Relaxed structures: R3c BiAlO3(11-20) on I-42d CuAlS2(110)

2 cells of BiAlO3(11-20) on 2 of CuAlS2(110), with [2-201] along [1-10]; the film is strained by −1.6% and −3.2% in the plane and +1.2% along its normal. The learned potential PET-MAD placed the film on the substrate, for up to three pairs of terminations. DFT then relaxed up to 6 Å on each side of the interface, with the rest of the substrate held and the rest of the film rigid, and the same atoms of each slab alone.

The strained slab of R3c BiAlO3(11-20) alone (28 Al, 28 Bi and 84 O atoms), relaxed in r2SCAN+rVV10:
140
Lattice="4.3384 6.0726 0 -8.5 6.0726 0 0 0 32" pbc="T T F"
O -1.925 5.978 6.659
O -0.003 8.772 6.671
O -2.212 10.342 6.932
O 2.054 3.136 7.003
Bi -4.549 4.796 7.203
Bi -1.853 7.909 7.502
O -1.983 3.41 7.707
Bi 0.214 2.239 7.839
O -6.277 6.667 7.822
Al -1.345 5.052 8.036
Bi 2.19 5.072 8.038
Al -5.417 8.247 8.238
Al 1.026 8.389 8.2
Al -3.037 11.255 8.224
O -4.456 9.948 8.332
O -0.08 6.92 8.363
O 0.173 4.313 8.716
O -0.044 0.28 9.116
O -4.271 3.542 9.155
O -4.293 7.479 9.409
O 1.83 2.593 9.485
O -2.096 5.686 9.537
O 1.987 7.695 9.627
O -2.277 10.709 9.748
O 2.249 5.07 10.274
O -1.912 8.158 10.462
Al -3.182 6.7 10.673
Bi -0.195 6.723 10.677
Al 3.23 6.725 10.67
Al -0.996 9.776 10.692
Bi -2.224 3.581 10.825
Al 1.115 3.599 10.82
Bi -6.32 6.637 10.778
Bi -4.167 9.717 10.76
O -0.205 2.307 10.983
O -4.405 5.324 11.065
O 0.226 8.826 11.86
O -4.088 11.819 11.862
O 0.181 4.644 12.001
O -4.052 7.703 12.057
O -2.03 6.087 12.167
O -6.259 9.12 12.152
O 2.268 7.172 12.269
O -2.005 10.211 12.274
O -2.009 3.581 13.193
O -6.259 6.617 13.193
Bi -0.234 2.115 13.443
Al -1.044 5.148 13.446
Bi -4.484 5.152 13.443
Bi 1.933 5.153 13.448
Al -5.294 8.184 13.446
Bi -2.317 8.189 13.448
Al 1.125 8.184 13.443
Al -3.125 11.22 13.443
O 0.16 6.618 13.693
O -4.09 9.654 13.693
O 0.131 4.191 14.641
O -4.119 7.227 14.641
O -4.131 3.082 14.738
O -8.382 6.118 14.738
O -2.005 1.566 14.858
O -6.255 4.603 14.858
O -1.994 5.711 14.956
O -6.244 8.747 14.956
O 2.285 5.099 15.902
O -1.965 8.136 15.902
Bi -2.361 3.635 16.157
Al 1.081 3.63 16.152
Bi -6.611 6.671 16.157
Al -3.169 6.666 16.152
Bi -0.19 6.67 16.152
Al 3.25 6.666 16.154
Bi -4.44 9.706 16.152
Al -1 9.703 16.154
O 0.116 2.064 16.401
O -4.134 5.1 16.401
O 0.163 4.6 17.447
O -4.087 7.636 17.447
O 0.175 8.746 17.35
O -4.075 11.782 17.35
O -1.961 6.121 17.567
O -6.211 9.157 17.567
O 2.3 7.229 17.664
O -1.95 10.265 17.664
O -2.009 3.581 18.611
O -6.259 6.617 18.611
Bi -0.234 2.115 18.861
Al -1.044 5.148 18.863
Bi -4.484 5.152 18.861
Bi 1.933 5.153 18.866
Al -5.294 8.184 18.863
Bi -2.317 8.189 18.866
Al 1.125 8.184 18.861
Al -3.125 11.22 18.861
O 0.16 6.618 19.11
O -4.09 9.654 19.11
O -4.139 3.13 20.121
O 0.131 4.191 20.059
O -8.389 6.166 20.121
O -4.119 7.227 20.059
O -2.015 1.597 20.309
O -6.266 4.634 20.309
O -1.991 5.71 20.409
O -6.241 8.747 20.409
O 2.237 5.148 21.304
O -2.013 8.184 21.304
Bi -0.186 6.646 21.549
Bi -4.436 9.682 21.549
Bi -2.353 3.627 21.55
Al 1.077 3.657 21.594
Bi -6.603 6.663 21.55
Al -3.173 6.693 21.594
Al 3.225 6.689 21.609
Al -1.025 9.726 21.609
O 0.146 2.058 21.881
O -4.104 5.094 21.881
O 0.02 4.625 22.687
O -4.231 7.662 22.687
O 0.142 8.736 22.664
O -4.108 11.772 22.664
O 2.276 3.204 23.131
O -1.974 6.24 23.131
O 2.304 7.321 23.229
O -1.946 10.358 23.229
O -2.258 3.796 24.191
Al -0.879 5.063 24.172
O -6.508 6.833 24.191
Al -5.129 8.099 24.172
Al 0.93 8.242 24.196
Al -3.32 11.278 24.196
Bi -0.001 1.982 24.349
Bi -4.251 5.018 24.349
Bi 1.994 5.18 24.53
Bi -2.257 8.216 24.53
O 0.204 6.597 24.576
O -4.046 9.634 24.576
O 0.204 4.139 25.338
O 4.092 6.113 25.347
O -4.046 7.175 25.338
O -0.158 9.15 25.347
